Relaxed crystal structures

Ti2N2ICl (Pmm2), relaxed in r2SCAN:
{"group": "Pmm2", "cell": {"a": 3.933, "b": 3.398, "c": 8.714}, "sites": [["Ti", "1b", 0, 0.5, 0.085], ["Ti", "1c", 0.5, 0, 0.916], ["N", "1a", 0, 0, 0.9621], ["N", "1d", 0.5, 0.5, 0.0404], ["I", "1a", 0, 0, 0.3386], ["Cl", "1d", 0.5, 0.5, 0.7058]]}

Ti2N2ICl (Pmmn), relaxed in r2SCAN:
{"group": "Pmmn", "origin": 2, "cell": {"a": 3.937, "b": 3.394, "c": 17.503}, "sites": [["Ti", "2b", 0.25, 0.75, 0.0413], ["N", "2a", 0.25, 0.25, 0.9803], ["I", "2a", 0.25, 0.25, 0.1683], ["Ti", "2b", 0.25, 0.75, 0.5425], ["N", "2a", 0.25, 0.25, 0.4805], ["Cl", "2a", 0.25, 0.25, 0.6469]]}

Ti2N2IBr (Pmmn), relaxed in r2SCAN:
{"group": "Pmmn", "origin": 2, "cell": {"a": 3.931, "b": 3.446, "c": 18.023}, "sites": [["Ti", "2b", 0.25, 0.75, 0.0398], ["N", "2a", 0.25, 0.25, 0.9819], ["I", "2a", 0.25, 0.25, 0.1624], ["Ti", "2b", 0.25, 0.75, 0.5406], ["N", "2a", 0.25, 0.25, 0.4824], ["Br", "2a", 0.25, 0.25, 0.6507]]}

NbNSe (Pmmn), relaxed in r2SCAN:
{"group": "Pmmn", "origin": 2, "cell": {"a": 3.971, "b": 3.366, "c": 8.69}, "sites": [["Nb", "2b", 0.25, 0.75, 0.1092], ["N", "2a", 0.25, 0.25, 0.9583], ["Se", "2a", 0.25, 0.25, 0.3292]]}

NbNTe (Pmmn), relaxed in r2SCAN:
{"group": "Pmmn", "origin": 2, "cell": {"a": 4.108, "b": 3.419, "c": 9.447}, "sites": [["Nb", "2b", 0.25, 0.75, 0.0865], ["N", "2a", 0.25, 0.25, 0.9564], ["Te", "2a", 0.25, 0.25, 0.3203]]}
